Relaxed structures from a DFT study of Sb on W's site in free-standing monolayer 2H-WSe2

They can include metastable forms and reference structures, such as a clean host or a free molecule. Learned potentials proposed many of the starting structures, and made any amorphous part.

A slab (SbSe72W35, charge +1, net moment 2 μB), relaxed in HSE06:
108
Lattice="19.7233 0 0 -9.8616 17.0809 0 0 0 19" pbc="T T F"
Se 6.597 1.903 7.839
Se 9.867 1.904 7.834
Se 13.139 1.9 7.838
Se 8.227 4.75 7.836
Se 11.507 4.749 7.838
Se -1.655 4.837 7.803
Se 1.671 4.846 7.809
Se 4.946 4.761 7.839
Se 14.789 4.754 7.84
Se -3.292 7.613 7.834
Se 0.003 7.624 7.84
Se 3.298 7.619 7.83
Se 6.582 7.592 7.834
Se 9.866 7.591 7.838
Se 13.149 7.591 7.833
Se -4.915 10.424 7.834
Se -1.637 10.442 7.829
Se 1.637 10.442 7.83
Se 4.914 10.42 7.832
Se 8.215 10.428 7.838
Se 11.511 10.431 7.84
Se -6.5 13.229 7.803
Se 6.494 13.216 7.807
Se -3.258 13.271 7.84
Se 0 13.277 7.83
Se 3.256 13.267 7.839
Se 8.025 16.021 7.848
Se -4.83 16.105 7.809
Se -1.614 16.127 7.83
Se 1.62 16.126 7.832
Se 4.831 16.097 7.807
Se 3.308 1.909 7.86
Se 16.437 1.898 7.864
Se 0.019 2.09 7.86
Se 9.863 13.286 7.864
Se -8.043 16.052 7.86
W 9.864 0.005 9.5
W 11.503 2.85 9.5
W 4.954 2.86 9.5
W 8.233 2.854 9.5
W 14.78 2.853 9.5
W -1.684 3.007 9.5
W 1.702 3.006 9.5
W -3.287 5.726 9.5
W 0.004 5.729 9.5
W 3.302 5.74 9.5
W 6.588 5.703 9.5
W 9.866 5.696 9.5
W 13.149 5.702 9.5
W 4.937 8.539 9.5
W 8.22 8.537 9.5
W 11.513 8.536 9.5
W 14.79 8.539 9.5
W -1.647 8.56 9.5
W 1.653 8.56 9.5
W -6.547 11.371 9.5
W -3.272 11.374 9.5
W -0.001 11.387 9.501
W 3.273 11.372 9.501
W 6.546 11.361 9.501
W 9.861 11.373 9.501
W -8.099 14.119 9.5
W 8.094 14.108 9.501
W -4.898 14.22 9.5
W -1.622 14.232 9.5
W 1.624 14.229 9.501
W 4.894 14.213 9.501
W 6.404 17.036 9.501
W -6.408 17.052 9.5
W -3.24 17.07 9.5
W 3.25 17.07 9.501
Sb 9.846 17.072 9.501
Se 3.308 1.91 11.14
Se 16.437 1.899 11.138
Se 0.019 2.092 11.141
Se 9.863 13.285 11.138
Se -8.041 16.051 11.141
Se 6.596 1.903 11.161
Se 9.866 1.904 11.167
Se 13.138 1.9 11.163
Se 8.227 4.75 11.164
Se 11.507 4.749 11.163
Se -1.655 4.837 11.196
Se 1.671 4.845 11.19
Se 4.946 4.761 11.161
Se 14.789 4.754 11.161
Se -3.292 7.613 11.167
Se 0.003 7.624 11.16
Se 3.298 7.619 11.17
Se 6.582 7.592 11.167
Se 9.866 7.591 11.163
Se 13.149 7.591 11.168
Se -4.915 10.424 11.167
Se -1.637 10.442 11.171
Se 1.637 10.442 11.171
Se 4.914 10.42 11.169
Se 8.215 10.428 11.163
Se 11.512 10.431 11.161
Se -6.499 13.229 11.197
Se 6.494 13.216 11.195
Se -3.258 13.271 11.161
Se 0 13.277 11.171
Se 3.255 13.267 11.163
Se 8.024 16.02 11.155
Se -4.829 16.105 11.19
Se -1.615 16.127 11.17
Se 1.62 16.127 11.169
Se 4.831 16.097 11.195

A slab (SbSe72W35, net moment 1 μB), relaxed in HSE06:
108
Lattice="19.7233 0 0 -9.8616 17.0809 0 0 0 19" pbc="T T F"
Se 3.301 1.906 7.837
Se 6.583 1.897 7.841
Se 9.859 1.899 7.837
Se 13.138 1.897 7.841
Se -0.049 2.135 7.818
Se 8.217 4.744 7.837
Se 11.499 4.744 7.839
Se 1.654 4.808 7.828
Se 4.934 4.752 7.842
Se 14.781 4.754 7.84
Se -1.674 4.866 7.809
Se -3.296 7.622 7.831
Se 0.002 7.626 7.837
Se 3.289 7.606 7.832
Se 6.574 7.588 7.837
Se 9.857 7.587 7.839
Se 13.143 7.588 7.836
Se -4.909 10.415 7.831
Se -1.635 10.443 7.831
Se 1.638 10.441 7.832
Se 4.913 10.42 7.834
Se 8.212 10.43 7.841
Se 11.508 10.424 7.84
Se -6.484 13.198 7.808
Se 6.5 13.228 7.807
Se -3.256 13.27 7.837
Se 0 13.279 7.832
Se 3.259 13.269 7.839
Se -8.036 15.971 7.817
Se -4.87 16.11 7.828
Se -1.629 16.126 7.832
Se 1.618 16.126 7.834
Se 4.844 16.097 7.807
Se 16.439 1.895 7.873
Se 9.861 13.29 7.874
Se 8.097 16.063 7.89
W 3.399 0.007 9.5
W 9.855 -0.001 9.5
Sb 0.213 0.122 9.501
W 8.221 2.849 9.501
W 11.497 2.846 9.5
W 1.704 2.939 9.501
W 4.937 2.85 9.501
W 14.779 2.854 9.5
W -1.684 3.031 9.5
W -3.305 5.745 9.5
W -0.011 5.739 9.501
W 3.29 5.726 9.501
W 6.578 5.696 9.501
W 9.857 5.691 9.501
W 13.14 5.697 9.5
W 4.927 8.535 9.501
W 8.213 8.535 9.501
W 11.503 8.532 9.5
W 14.789 8.538 9.5
W -1.648 8.56 9.501
W 1.649 8.557 9.501
W -6.539 11.346 9.5
W -3.272 11.373 9.5
W 0.001 11.387 9.5
W 3.273 11.373 9.5
W 6.543 11.364 9.5
W 9.861 11.372 9.5
W -8.077 14.107 9.5
W 8.092 14.136 9.5
W -4.896 14.201 9.5
W -1.626 14.23 9.5
W 1.624 14.23 9.5
W 4.896 14.214 9.5
W 6.427 17.023 9.5
W -3.257 17.068 9.501
W 3.251 17.066 9.5
Se 16.439 1.895 11.127
Se 9.861 13.29 11.126
Se 8.097 16.063 11.11
Se 3.3 1.906 11.165
Se 6.583 1.897 11.16
Se 9.859 1.899 11.164
Se 13.138 1.897 11.16
Se -0.05 2.135 11.184
Se 8.217 4.744 11.164
Se 11.499 4.744 11.162
Se 1.654 4.808 11.174
Se 4.934 4.752 11.16
Se 14.781 4.754 11.161
Se -1.674 4.866 11.192
Se -3.296 7.622 11.17
Se 0.002 7.626 11.164
Se 3.288 7.607 11.169
Se 6.574 7.589 11.164
Se 9.857 7.587 11.162
Se 13.142 7.588 11.165
Se -4.909 10.415 11.169
Se -1.635 10.443 11.17
Se 1.638 10.442 11.169
Se 4.913 10.42 11.167
Se 8.211 10.43 11.16
Se 11.508 10.424 11.161
Se -6.484 13.198 11.193
Se 6.501 13.228 11.193
Se -3.256 13.27 11.164
Se 0 13.278 11.169
Se 3.259 13.269 11.161
Se -8.035 15.971 11.183
Se -4.87 16.109 11.173
Se -1.629 16.126 11.169
Se 1.619 16.126 11.167
Se 4.844 16.097 11.193

A slab (SbSe72W35, charge -1), relaxed in HSE06:
108
Lattice="19.7233 0 0 -9.8616 17.0809 0 0 0 19" pbc="T T F"
Se 6.587 1.898 7.842
Se 9.864 1.9 7.837
Se 13.14 1.898 7.842
Se 8.221 4.746 7.838
Se 11.505 4.747 7.838
Se -1.662 4.838 7.815
Se 1.661 4.823 7.818
Se 4.937 4.755 7.842
Se 14.789 4.756 7.842
Se -3.29 7.618 7.83
Se 0.003 7.622 7.839
Se 3.292 7.614 7.831
Se 6.577 7.592 7.837
Se 9.863 7.59 7.838
Se 13.149 7.592 7.837
Se -4.909 10.424 7.83
Se -1.634 10.444 7.831
Se 1.64 10.443 7.831
Se 4.915 10.425 7.831
Se 8.213 10.431 7.842
Se 11.514 10.429 7.842
Se -6.504 13.224 7.816
Se 6.515 13.231 7.817
Se -3.259 13.272 7.839
Se 0.003 13.279 7.831
Se 3.265 13.272 7.839
Se -4.853 16.108 7.818
Se -1.622 16.125 7.831
Se 1.623 16.125 7.831
Se 4.851 16.106 7.816
Se 3.301 1.905 7.851
Se 16.43 1.905 7.859
Se -0.01 2.094 7.854
Se 9.865 13.275 7.857
Se -8.049 16.025 7.851
Se 8.076 16.052 7.876
Sb 0.056 0.024 9.504
W 8.226 2.85 9.499
W 4.942 2.853 9.5
W 11.501 2.85 9.499
W 14.785 2.853 9.5
W -1.699 2.992 9.501
W 1.708 2.971 9.501
W -3.292 5.743 9.499
W 0 5.734 9.5
W 3.292 5.735 9.499
W 6.581 5.699 9.499
W 9.863 5.694 9.499
W 13.145 5.699 9.499
W -4.926 8.543 9.499
W 4.93 8.542 9.499
W 8.219 8.535 9.499
W 11.508 8.534 9.499
W -1.646 8.56 9.499
W 1.651 8.56 9.499
W -6.535 11.36 9.499
W -3.271 11.375 9.499
W 0.003 11.389 9.499
W 3.276 11.375 9.499
W 6.54 11.364 9.5
W 9.864 11.377 9.5
W -8.123 14.112 9.501
W 8.136 14.123 9.501
W -4.895 14.214 9.5
W -1.623 14.23 9.499
W 1.628 14.23 9.499
W 4.9 14.217 9.5
W -6.432 17.073 9.501
W -3.248 17.064 9.5
W 0.001 17.079 9.499
W 3.248 17.063 9.5
W 6.435 17.06 9.501
Se 16.429 1.905 11.143
Se 9.865 13.273 11.145
Se 8.074 16.051 11.128
Se 3.302 1.906 11.15
Se 6.588 1.898 11.157
Se 9.864 1.9 11.161
Se 13.139 1.898 11.157
Se -0.01 2.096 11.15
Se 8.221 4.747 11.16
Se 11.505 4.747 11.16
Se -1.663 4.839 11.185
Se 1.661 4.824 11.182
Se 4.937 4.756 11.157
Se 14.789 4.757 11.157
Se -3.29 7.619 11.168
Se 0.003 7.623 11.16
Se 3.292 7.614 11.167
Se 6.577 7.592 11.161
Se 9.863 7.59 11.16
Se 13.149 7.592 11.161
Se -4.909 10.423 11.168
Se -1.634 10.444 11.167
Se 1.64 10.443 11.167
Se 4.914 10.424 11.168
Se 8.213 10.43 11.157
Se 11.514 10.429 11.157
Se -6.503 13.223 11.185
Se 6.514 13.23 11.184
Se -3.258 13.272 11.16
Se 0.002 13.279 11.167
Se 3.264 13.272 11.16
Se -8.047 16.024 11.153
Se -4.852 16.107 11.182
Se -1.621 16.125 11.167
Se 1.622 16.124 11.168
Se 4.85 16.106 11.184

A slab (SbSe72W35, charge +2, net moment 1 μB), relaxed in rev-vdW-DF2:
108
Lattice="19.8263 0 0 -9.9132 17.1701 0 0 0 19" pbc="T T F"
Se 3.312 1.908 7.832
Se 6.621 1.912 7.818
Se 9.914 1.914 7.808
Se 13.206 1.912 7.82
Se 16.515 1.907 7.834
Se -0.001 2.122 7.834
Se 4.966 4.782 7.816
Se 8.265 4.771 7.816
Se 11.562 4.771 7.817
Se 14.861 4.782 7.817
Se -1.675 4.872 7.788
Se 1.675 4.871 7.788
Se 6.612 7.628 7.809
Se 9.913 7.628 7.816
Se 13.214 7.628 7.81
Se -3.311 7.656 7.811
Se 0 7.667 7.818
Se 3.311 7.656 7.81
Se -4.938 10.472 7.812
Se -1.643 10.498 7.807
Se 1.644 10.498 7.807
Se 4.938 10.472 7.812
Se 8.258 10.481 7.819
Se 11.568 10.481 7.819
Se -6.52 13.277 7.776
Se -3.272 13.338 7.821
Se 0 13.348 7.807
Se 3.273 13.338 7.821
Se 6.521 13.278 7.776
Se 9.913 13.366 7.846
Se -8.071 16.096 7.832
Se 8.072 16.098 7.834
Se -4.861 16.183 7.785
Se -1.627 16.213 7.811
Se 1.627 16.213 7.812
Se 4.86 16.183 7.786
Sb 0.004 0.015 9.499
W 9.913 0.012 9.5
W 4.966 2.871 9.499
W 8.271 2.862 9.499
W 11.556 2.862 9.5
W 14.861 2.872 9.501
W -1.705 3.02 9.5
W 1.706 3.017 9.499
W 6.615 5.73 9.499
W 9.913 5.724 9.5
W 13.212 5.73 9.5
W -3.316 5.762 9.5
W 0 5.764 9.5
W 3.316 5.762 9.499
W -1.659 8.607 9.501
W 1.659 8.607 9.5
W 4.963 8.579 9.5
W 8.256 8.576 9.5
W 11.57 8.576 9.5
W 14.864 8.58 9.501
W -6.581 11.421 9.5
W -3.287 11.429 9.501
W 0 11.449 9.501
W 3.288 11.428 9.5
W 6.582 11.422 9.5
W 9.914 11.44 9.5
W -8.117 14.175 9.5
W 8.117 14.175 9.5
W -4.929 14.287 9.5
W -1.629 14.306 9.5
W 1.628 14.306 9.501
W 4.929 14.288 9.501
W -6.44 17.143 9.499
W 6.438 17.141 9.5
W -3.27 17.161 9.499
W 3.269 17.16 9.501
Se 3.312 1.908 11.166
Se 6.62 1.912 11.18
Se 9.913 1.914 11.191
Se 13.206 1.913 11.182
Se 16.515 1.907 11.166
Se -0.001 2.123 11.165
Se 4.966 4.781 11.182
Se 8.264 4.771 11.183
Se 11.561 4.771 11.184
Se 14.861 4.782 11.184
Se -1.675 4.872 11.212
Se 1.675 4.87 11.211
Se 6.612 7.628 11.19
Se 9.913 7.628 11.183
Se 13.214 7.628 11.191
Se -3.311 7.656 11.19
Se 0 7.667 11.183
Se 3.312 7.655 11.189
Se -4.938 10.472 11.188
Se -1.643 10.498 11.194
Se 1.644 10.497 11.194
Se 4.939 10.472 11.188
Se 8.259 10.481 11.18
Se 11.568 10.481 11.181
Se -6.52 13.278 11.224
Se -3.273 13.338 11.18
Se 0 13.348 11.194
Se 3.273 13.338 11.18
Se 6.521 13.278 11.224
Se 9.913 13.366 11.154
Se -8.071 16.096 11.167
Se 8.073 16.098 11.166
Se -4.861 16.183 11.214
Se -1.628 16.214 11.189
Se 1.627 16.214 11.189
Se 4.86 16.182 11.215

A slab (SbSe72W35, charge +1, net moment 2 μB), relaxed in rev-vdW-DF2:
108
Lattice="19.8263 0 0 -9.9132 17.1701 0 0 0 19" pbc="T T F"
Se 3.307 1.91 7.839
Se 6.621 1.911 7.82
Se 9.913 1.912 7.813
Se 13.205 1.911 7.82
Se 16.52 1.91 7.839
Se 0 2.129 7.829
Se 4.965 4.779 7.82
Se 8.264 4.771 7.818
Se 11.562 4.771 7.818
Se 14.861 4.779 7.82
Se -1.674 4.873 7.788
Se 1.673 4.872 7.788
Se 6.613 7.629 7.813
Se 9.913 7.628 7.818
Se 13.214 7.629 7.813
Se -3.312 7.656 7.811
Se 0 7.667 7.819
Se 3.312 7.656 7.811
Se -4.939 10.474 7.811
Se -1.645 10.497 7.809
Se 1.645 10.497 7.809
Se 4.939 10.474 7.811
Se 8.257 10.481 7.82
Se 11.569 10.481 7.82
Se -6.531 13.285 7.787
Se -3.274 13.337 7.819
Se 0 13.347 7.809
Se 3.274 13.338 7.819
Se 6.532 13.286 7.788
Se 9.914 13.352 7.84
Se -8.072 16.107 7.83
Se 8.075 16.109 7.831
Se -4.858 16.184 7.787
Se -1.627 16.211 7.811
Se 1.627 16.211 7.811
Se 4.859 16.184 7.788
Sb 0.003 0.004 9.499
W 9.913 0.005 9.5
W 4.967 2.868 9.5
W 8.269 2.864 9.5
W 11.558 2.864 9.5
W 14.859 2.868 9.5
W -1.702 3.024 9.5
W 1.703 3.024 9.5
W 6.614 5.73 9.5
W 9.913 5.723 9.5
W 13.212 5.729 9.5
W -3.314 5.764 9.5
W 0 5.764 9.5
W 3.314 5.764 9.5
W -1.66 8.606 9.5
W 1.659 8.606 9.5
W 4.961 8.583 9.5
W 8.259 8.578 9.5
W 11.568 8.577 9.5
W 14.865 8.583 9.5
W -6.579 11.418 9.5
W -3.29 11.431 9.5
W 0 11.447 9.5
W 3.29 11.431 9.5
W 6.579 11.419 9.5
W 9.913 11.435 9.5
W -8.146 14.185 9.5
W 8.147 14.186 9.5
W -4.922 14.289 9.5
W -1.631 14.305 9.5
W 1.631 14.305 9.5
W 4.923 14.289 9.5
W -6.445 17.134 9.5
W 6.446 17.134 9.5
W -3.265 17.159 9.5
W 3.266 17.159 9.5
Se 3.307 1.91 11.161
Se 6.621 1.91 11.181
Se 9.913 1.912 11.187
Se 13.206 1.91 11.181
Se 16.52 1.91 11.161
Se 0 2.128 11.17
Se 4.965 4.779 11.181
Se 8.264 4.771 11.183
Se 11.562 4.771 11.183
Se 14.861 4.779 11.181
Se -1.673 4.872 11.213
Se 1.673 4.872 11.212
Se 6.612 7.629 11.187
Se 9.913 7.628 11.183
Se 13.214 7.629 11.187
Se -3.312 7.656 11.189
Se 0 7.667 11.181
Se 3.312 7.656 11.189
Se -4.939 10.474 11.189
Se -1.645 10.497 11.191
Se 1.645 10.498 11.191
Se 4.939 10.474 11.189
Se 8.257 10.481 11.181
Se 11.569 10.481 11.181
Se -6.531 13.285 11.212
Se -3.274 13.337 11.181
Se 0 13.347 11.191
Se 3.274 13.338 11.181
Se 6.532 13.286 11.212
Se 9.914 13.352 11.16
Se -8.072 16.108 11.169
Se 8.076 16.11 11.169
Se -4.858 16.184 11.212
Se -1.627 16.211 11.189
Se 1.627 16.211 11.189
Se 4.859 16.184 11.212

A slab (SbSe72W35, net moment 1 μB), relaxed in rev-vdW-DF2:
108
Lattice="19.8263 0 0 -9.9132 17.1701 0 0 0 19" pbc="T T F"
Se 3.313 1.913 7.819
Se 6.617 1.908 7.821
Se 9.912 1.91 7.817
Se 13.21 1.908 7.822
Se -0.047 2.165 7.788
Se 1.665 4.84 7.807
Se 4.961 4.775 7.822
Se 8.261 4.769 7.818
Se 11.561 4.769 7.82
Se 14.861 4.779 7.82
Se -1.683 4.895 7.789
Se 3.309 7.648 7.813
Se 6.61 7.628 7.818
Se 9.911 7.627 7.82
Se 13.213 7.629 7.817
Se -3.312 7.664 7.812
Se 0.004 7.669 7.818
Se -4.933 10.471 7.812
Se -1.642 10.499 7.812
Se 1.649 10.497 7.812
Se 4.941 10.474 7.814
Se 8.258 10.485 7.822
Se 11.569 10.48 7.821
Se -6.518 13.267 7.789
Se -3.27 13.339 7.818
Se 0.002 13.349 7.812
Se 3.277 13.338 7.821
Se 6.536 13.296 7.788
Se -8.062 16.048 7.786
Se -4.89 16.192 7.806
Se -1.636 16.211 7.812
Se 1.628 16.211 7.814
Se 4.868 16.182 7.787
Se 16.53 1.902 7.854
Se 9.912 13.363 7.853
Se 8.134 16.143 7.868
W 3.42 -0.001 9.5
W 9.909 0 9.501
Sb 0.234 0.133 9.499
W 4.963 2.864 9.501
W 8.265 2.863 9.501
W 11.559 2.861 9.501
W 14.862 2.869 9.501
W -1.691 3.049 9.501
W 1.71 2.963 9.5
W 6.613 5.725 9.501
W 9.91 5.721 9.501
W 13.211 5.727 9.501
W -3.322 5.776 9.501
W -0.009 5.773 9.501
W 3.312 5.758 9.501
W -1.655 8.607 9.501
W 1.66 8.604 9.501
W 4.956 8.581 9.501
W 8.258 8.579 9.501
W 11.566 8.577 9.501
W 14.867 8.584 9.501
W -6.573 11.407 9.501
W -3.288 11.434 9.501
W 0.003 11.449 9.501
W 3.293 11.432 9.501
W 6.579 11.423 9.501
W 9.915 11.436 9.501
W -8.121 14.182 9.5
W 8.138 14.211 9.5
W -4.919 14.276 9.501
W -1.633 14.305 9.501
W 1.634 14.305 9.501
W 4.924 14.29 9.501
W 6.462 17.11 9.5
W -3.272 17.158 9.501
W 3.269 17.156 9.501
Se 16.53 1.901 11.146
Se 9.912 13.363 11.148
Se 8.134 16.143 11.131
Se 3.313 1.912 11.182
Se 6.616 1.908 11.18
Se 9.912 1.91 11.184
Se 13.21 1.908 11.18
Se -0.047 2.163 11.212
Se 1.665 4.839 11.195
Se 4.961 4.775 11.18
Se 8.261 4.769 11.184
Se 11.561 4.769 11.182
Se 14.861 4.778 11.182
Se -1.683 4.895 11.213
Se 3.309 7.648 11.19
Se 6.61 7.628 11.184
Se 9.911 7.627 11.182
Se 13.213 7.628 11.185
Se -3.312 7.663 11.19
Se 0.004 7.669 11.184
Se -4.933 10.471 11.19
Se -1.642 10.499 11.191
Se 1.649 10.498 11.19
Se 4.941 10.475 11.188
Se 8.258 10.486 11.18
Se 11.569 10.48 11.182
Se -6.518 13.268 11.212
Se -3.271 13.34 11.184
Se 0.002 13.349 11.19
Se 3.278 13.339 11.181
Se 6.536 13.296 11.213
Se -8.064 16.049 11.214
Se -4.89 16.192 11.195
Se -1.636 16.211 11.19
Se 1.629 16.211 11.188
Se 4.869 16.182 11.214

A slab (SbSe72W35, charge -1), relaxed in rev-vdW-DF2:
108
Lattice="19.8263 0 0 -9.9132 17.1701 0 0 0 19" pbc="T T F"
Se 3.303 1.907 7.828
Se 6.614 1.906 7.82
Se 9.912 1.908 7.816
Se 13.21 1.906 7.82
Se 16.523 1.909 7.843
Se -0.03 2.153 7.794
Se 1.665 4.848 7.797
Se 4.958 4.774 7.82
Se 8.26 4.769 7.816
Se 11.562 4.769 7.816
Se 14.863 4.777 7.82
Se -1.678 4.878 7.793
Se 6.609 7.63 7.816
Se 9.911 7.628 7.816
Se 13.215 7.629 7.816
Se -3.31 7.66 7.808
Se 0.002 7.667 7.816
Se 3.308 7.651 7.81
Se -4.935 10.474 7.808
Se -1.643 10.498 7.809
Se 1.647 10.498 7.809
Se 4.939 10.478 7.809
Se 8.256 10.487 7.82
Se 11.569 10.483 7.82
Se -6.529 13.278 7.794
Se -3.273 13.338 7.816
Se 0.002 13.348 7.809
Se 3.279 13.34 7.817
Se 6.545 13.3 7.795
Se 9.915 13.354 7.842
Se -8.062 16.067 7.793
Se -4.882 16.188 7.797
Se -1.633 16.209 7.81
Se 1.631 16.208 7.809
Se 4.877 16.188 7.795
Se 8.136 16.144 7.864
Sb 0.173 0.098 9.501
W 4.959 2.863 9.498
W 8.264 2.862 9.497
W 11.56 2.862 9.497
W 14.863 2.866 9.498
W -1.704 3.023 9.499
W 1.702 2.985 9.499
W 6.61 5.726 9.497
W 9.911 5.722 9.497
W 13.211 5.726 9.497
W -3.318 5.777 9.498
W -0.003 5.772 9.498
W 3.307 5.762 9.498
W -4.955 8.586 9.497
W -1.657 8.606 9.498
W 1.658 8.605 9.497
W 4.953 8.586 9.497
W 8.259 8.58 9.497
W 11.565 8.578 9.497
W -6.569 11.409 9.498
W -3.289 11.432 9.498
W 0.002 11.448 9.498
W 3.292 11.434 9.497
W 6.574 11.421 9.498
W 9.914 11.439 9.498
W -8.148 14.183 9.5
W 8.166 14.216 9.499
W -4.917 14.282 9.498
W -1.632 14.304 9.498
W 1.635 14.304 9.498
W 4.922 14.288 9.498
W 6.48 17.132 9.499
W -6.477 17.151 9.499
W -3.27 17.154 9.498
W -0.001 17.166 9.497
W 3.264 17.152 9.498
Se 8.135 16.144 11.135
Se 3.304 1.908 11.169
Se 6.614 1.906 11.175
Se 9.912 1.908 11.178
Se 13.209 1.906 11.176
Se 16.523 1.909 11.155
Se -0.03 2.155 11.206
Se 1.666 4.849 11.199
Se 4.958 4.775 11.175
Se 8.26 4.769 11.178
Se 11.562 4.769 11.178
Se 14.863 4.778 11.176
Se -1.678 4.879 11.203
Se 6.609 7.63 11.178
Se 9.911 7.628 11.178
Se 13.215 7.629 11.179
Se -3.31 7.661 11.188
Se 0.002 7.668 11.18
Se 3.308 7.651 11.185
Se -4.934 10.473 11.188
Se -1.643 10.498 11.186
Se 1.647 10.498 11.186
Se 4.939 10.478 11.186
Se 8.255 10.486 11.175
Se 11.569 10.482 11.176
Se -6.528 13.278 11.203
Se -3.272 13.338 11.18
Se 0.002 13.348 11.186
Se 3.279 13.34 11.179
Se 6.545 13.299 11.202
Se 9.915 13.353 11.156
Se -8.06 16.066 11.207
Se -4.881 16.188 11.199
Se -1.633 16.209 11.185
Se 1.63 16.208 11.186
Se 4.876 16.188 11.202

A slab (SbSe72W35, charge -2, net moment 1 μB), relaxed in rev-vdW-DF2:
108
Lattice="19.8263 0 0 -9.9132 17.1701 0 0 0 19" pbc="T T F"
Se 3.297 1.903 7.84
Se 6.613 1.905 7.823
Se 9.914 1.908 7.819
Se 13.214 1.905 7.822
Se 16.531 1.903 7.841
Se -0.002 2.124 7.778
Se 1.665 4.847 7.799
Se 4.956 4.774 7.823
Se 8.261 4.769 7.82
Se 11.566 4.77 7.82
Se 14.871 4.774 7.822
Se -1.665 4.85 7.797
Se 6.609 7.631 7.82
Se 9.914 7.631 7.82
Se 13.219 7.631 7.819
Se -3.306 7.653 7.812
Se 0.001 7.663 7.816
Se 3.307 7.652 7.812
Se -4.939 10.481 7.812
Se -1.645 10.497 7.812
Se 1.646 10.497 7.811
Se 4.94 10.481 7.812
Se 8.258 10.491 7.822
Se 11.57 10.491 7.822
Se -6.545 13.304 7.798
Se -3.276 13.339 7.816
Se 0 13.347 7.811
Se 3.278 13.339 7.816
Se 6.548 13.305 7.797
Se 9.914 13.364 7.841
Se -8.071 16.105 7.775
Se 8.079 16.112 7.784
Se -4.883 16.188 7.799
Se -1.633 16.207 7.812
Se 1.633 16.207 7.812
Se 4.882 16.188 7.796
Sb 0.019 0.004 9.5
W 4.958 2.862 9.5
W 8.264 2.862 9.499
W 11.563 2.862 9.499
W 14.869 2.863 9.499
W -1.689 2.992 9.5
W 1.691 2.987 9.5
W 6.611 5.726 9.499
W 9.914 5.723 9.499
W 13.217 5.726 9.499
W -3.306 5.765 9.499
W 0 5.768 9.499
W 3.306 5.764 9.5
W -4.952 8.588 9.499
W -1.654 8.604 9.499
W 1.656 8.604 9.499
W 4.953 8.587 9.499
W 8.26 8.583 9.499
W 11.568 8.583 9.499
W -6.573 11.425 9.499
W -3.289 11.435 9.499
W 0.001 11.447 9.499
W 3.29 11.435 9.499
W 6.575 11.425 9.499
W 9.914 11.446 9.499
W -8.168 14.211 9.5
W 8.171 14.213 9.499
W -4.918 14.286 9.5
W -1.634 14.302 9.499
W 1.635 14.302 9.498
W 4.919 14.287 9.498
W -6.48 17.141 9.5
W 6.479 17.138 9.499
W -3.268 17.151 9.5
W 0 17.165 9.499
W 3.268 17.151 9.498
Se 3.298 1.903 11.16
Se 6.613 1.905 11.176
Se 9.914 1.907 11.179
Se 13.214 1.905 11.175
Se 16.53 1.903 11.157
Se -0.003 2.124 11.222
Se 1.665 4.847 11.201
Se 4.957 4.774 11.176
Se 8.261 4.769 11.179
Se 11.566 4.769 11.178
Se 14.871 4.774 11.176
Se -1.665 4.851 11.202
Se 6.609 7.632 11.179
Se 9.914 7.631 11.178
Se 13.219 7.631 11.179
Se -3.306 7.653 11.186
Se 0.001 7.664 11.182
Se 3.307 7.652 11.186
Se -4.938 10.481 11.186
Se -1.644 10.497 11.186
Se 1.646 10.497 11.186
Se 4.94 10.481 11.186
Se 8.257 10.491 11.176
Se 11.57 10.491 11.176
Se -6.545 13.303 11.201
Se -3.275 13.339 11.182
Se 0.001 13.347 11.186
Se 3.277 13.339 11.181
Se 6.547 13.305 11.2
Se 9.914 13.363 11.158
Se -8.072 16.105 11.225
Se 8.079 16.112 11.215
Se -4.882 16.188 11.201
Se -1.633 16.207 11.186
Se 1.633 16.207 11.185
Se 4.882 16.187 11.201
